Relaxed structures: I4/mcm SrS2(112) on Fm-3m NaBr(100)

2 cells of SrS2(112) on 6 of NaBr(100), with [11-1] along [001]; the film is strained by +2.4% and +2.2% in the plane and −1.3% along its normal. The learned potential PET-MAD placed the film on the substrate, for up to three pairs of terminations. DFT then relaxed up to 6 Å on each side of the interface, with the rest of the substrate held and the rest of the film rigid, and the same atoms of each slab alone.

The interface (42 Br, 42 Na, 56 S and 28 Sr atoms), relaxed in r2SCAN+rVV10:
168
Lattice="4.165 4.165 0 -12.4949 12.4949 0 0 0 51.84" pbc="T T F"
Br -2.081 6.242 6.72
Br 2.084 6.242 6.72
Br -6.246 10.407 6.72
Br -2.081 10.407 6.72
Br -10.411 14.572 6.72
Br -6.246 14.572 6.72
Na -4.162 4.162 6.849
Na 0.003 4.162 6.849
Na -8.327 8.327 6.849
Na -4.162 8.327 6.849
Na -12.492 12.492 6.849
Na -8.327 12.492 6.849
Na -2.074 2.085 9.71
Br 0 4.162 9.748
Na -6.239 6.25 9.71
Na -2.074 6.25 9.71
Br -4.165 8.327 9.748
Br 0 8.327 9.748
Na -10.404 10.415 9.71
Na -6.239 10.415 9.71
Br -8.33 12.492 9.748
Br -4.165 12.492 9.748
Na -10.404 14.58 9.71
Br -8.33 16.657 9.748
Na 0 0 12.681
Br -2.083 2.083 12.681
Br 2.083 2.083 12.681
Na -4.165 4.165 12.681
Na 0 4.165 12.681
Br -6.247 6.247 12.681
Br -2.082 6.247 12.681
Na -8.33 8.33 12.681
Na -4.165 8.33 12.681
Br -10.412 10.412 12.681
Br -6.247 10.412 12.681
Na -8.33 12.495 12.681
Br 0 0 15.626
Na -2.083 2.083 15.626
Na 2.083 2.083 15.626
Br -4.165 4.165 15.626
Br 0 4.165 15.626
Na -6.247 6.247 15.626
Na -2.082 6.247 15.626
Br -8.33 8.33 15.626
Br -4.165 8.33 15.626
Na -10.412 10.412 15.626
Na -6.247 10.412 15.626
Br -8.33 12.495 15.626
Na 0 0 18.571
Br -2.083 2.083 18.571
Br 2.083 2.083 18.571
Na -4.165 4.165 18.571
Na 0 4.165 18.571
Br -6.247 6.247 18.571
Br -2.082 6.247 18.571
Na -8.33 8.33 18.571
Na -4.165 8.33 18.571
Br -10.412 10.412 18.571
Br -6.247 10.412 18.571
Na -8.33 12.495 18.571
Na -2.106 6.228 21.418
Br -0.027 8.307 21.368
Na 2.001 6.18 21.493
Br -8.238 8.45 21.53
Na -2.152 10.336 21.495
Br -12.382 12.587 21.527
Br -0.043 4.065 21.563
Br -4.268 8.293 21.567
Na -6.14 10.538 21.555
Na -6.263 14.566 21.605
Na -10.295 14.685 21.552
Br -8.337 12.491 21.667
Na -4.143 4.19 24.129
Br -2.103 6.227 24.197
Na 0.246 0.54 24.351
Na -7.781 8.591 24.355
Br 1.679 6.112 24.497
Br -2.22 10.012 24.499
Br -5.883 10.815 24.505
Br -10.034 14.941 24.497
Na -0.352 3.972 24.845
Na -4.354 7.974 24.857
Na -8.443 12.396 24.914
Br -6.366 14.482 24.985
S -0.186 1.935 26.968
S -6.406 8.157 26.966
Sr -5.283 12.512 27.531
Sr -8.321 15.557 27.535
S -1.893 4.943 27.565
Sr 1.098 6.263 27.635
S -3.396 6.451 27.565
Sr -2.076 9.442 27.637
S -8.131 11.206 27.623
S -9.628 12.707 27.624
S 1.077 3.094 28.209
S -5.247 9.419 28.208
S -0.857 7.485 29.663
S -7.097 13.74 29.681
S 3.573 4.145 30.36
Sr -0.809 4.384 30.356
S 2.08 5.645 30.392
Sr -3.954 7.534 30.356
S -2.696 10.423 30.394
Sr -7.075 10.644 30.368
S -4.198 11.913 30.357
Sr -10.189 13.763 30.369
S -3.885 4.455 31.043
S -10.127 10.708 31.062
S 0.422 2.512 32.508
S -5.825 8.759 32.508
S -1.392 5.454 33.188
Sr 1.504 6.732 33.186
S -2.874 6.974 33.186
Sr -1.605 9.853 33.189
S -7.639 11.701 33.188
Sr -4.743 12.979 33.186
S -9.121 13.221 33.186
Sr -7.852 16.1 33.189
S 1.561 3.66 33.863
S -4.687 9.908 33.863
S -0.365 7.972 35.329
S -6.612 14.219 35.329
S -0.097 0.502 36.009
S -1.579 2.022 36.007
Sr -0.309 4.901 36.01
S -6.344 6.749 36.009
Sr -3.448 8.027 36.008
S -7.826 8.269 36.007
Sr -6.557 11.148 36.01
Sr -9.695 14.274 36.008
S -3.392 4.956 36.684
S -9.639 11.203 36.684
S 0.93 3.019 38.15
S -5.317 9.267 38.15
Sr -2.153 3.075 38.828
S -0.884 5.962 38.83
Sr -5.262 6.196 38.831
S -2.366 7.482 38.828
Sr -8.4 9.322 38.828
S -7.132 12.209 38.83
Sr -11.509 12.443 38.831
S -8.614 13.729 38.828
S 2.069 4.168 39.505
S -4.179 10.416 39.505
S -4.035 4.307 40.96
S -10.282 10.555 40.96
S 0.441 1.046 41.634
S -1.054 2.538 41.634
S -5.806 7.293 41.634
S -7.301 8.785 41.634
Sr 0.199 5.42 41.665
Sr -2.922 8.545 41.667
Sr -6.048 11.667 41.665
Sr -9.169 14.793 41.667
S -2.898 5.441 42.34
S -9.145 11.689 42.34
S 1.513 3.606 43.846
S -4.735 9.853 43.846
Sr -1.669 3.498 44.377
Sr -4.841 6.676 44.379
Sr -7.917 9.746 44.377
Sr -11.088 12.923 44.379
S -0.376 6.467 44.48
S -1.876 7.97 44.484
S -6.623 12.714 44.48
S -8.124 14.218 44.484
S 2.7 4.794 45.129
S -3.547 11.042 45.129

The strained slab of I4/mcm SrS2(112) alone (56 S and 28 Sr atoms), relaxed in r2SCAN+rVV10:
84
Lattice="4.165 4.165 0 -12.4949 12.4949 0 0 0 32" pbc="T T F"
S -0.201 1.892 6.907
S -6.447 8.14 6.907
S -1.869 4.967 7.539
S -3.376 6.473 7.537
S -8.116 11.215 7.54
S -9.623 12.72 7.537
Sr 1.093 6.269 7.636
Sr -2.073 9.435 7.636
Sr -5.154 12.517 7.636
Sr -8.321 15.682 7.636
S 1.008 3.102 8.167
S -5.239 9.35 8.167
S -0.844 7.496 9.658
S -7.092 13.744 9.658
Sr -0.824 4.391 10.335
Sr -3.946 7.517 10.334
Sr -7.071 10.639 10.335
Sr -10.194 13.764 10.334
S 3.555 4.154 10.386
S 2.06 5.647 10.384
S -2.692 10.402 10.386
S -4.188 11.895 10.384
S -3.875 4.463 11.045
S -10.122 10.71 11.045
S 0.43 2.518 12.501
S -5.817 8.765 12.501
S -1.384 5.46 13.181
Sr 1.512 6.737 13.18
S -2.866 6.98 13.18
Sr -1.597 9.859 13.182
S -7.631 11.707 13.181
Sr -4.735 12.985 13.18
S -9.113 13.227 13.18
Sr -7.844 16.106 13.182
S 1.569 3.666 13.857
S -4.679 9.914 13.857
S -0.357 7.978 15.322
S -6.604 14.225 15.322
S -0.089 0.507 16.003
S -1.571 2.027 16.001
Sr -0.301 4.907 16.004
S -6.336 6.755 16.003
Sr -3.44 8.033 16.001
S -7.818 8.275 16.001
Sr -6.549 11.154 16.004
Sr -9.687 14.28 16.001
S -3.384 4.962 16.677
S -9.631 11.209 16.677
S 0.938 3.025 18.143
S -5.309 9.273 18.143
Sr -2.145 3.08 18.822
S -0.876 5.968 18.824
Sr -5.254 6.202 18.825
S -2.358 7.488 18.822
Sr -8.392 9.328 18.822
S -7.124 12.215 18.824
Sr -11.501 12.449 18.825
S -8.606 13.735 18.822
S 2.077 4.174 19.499
S -4.171 10.422 19.499
S -4.027 4.313 20.953
S -10.274 10.56 20.953
S 0.449 1.052 21.628
S -1.046 2.543 21.627
S -5.798 7.299 21.628
S -7.293 8.791 21.627
Sr 0.207 5.425 21.659
Sr -2.914 8.551 21.661
Sr -6.04 11.673 21.659
Sr -9.161 14.798 21.661
S -2.89 5.447 22.334
S -9.137 11.695 22.334
S 1.521 3.612 23.839
S -4.727 9.859 23.839
Sr -1.661 3.504 24.371
Sr -4.833 6.682 24.372
Sr -7.909 9.752 24.371
Sr -11.08 12.929 24.372
S -0.368 6.473 24.473
S -1.868 7.976 24.477
S -6.615 12.72 24.473
S -8.116 14.224 24.477
S 2.708 4.8 25.123
S -3.539 11.047 25.123
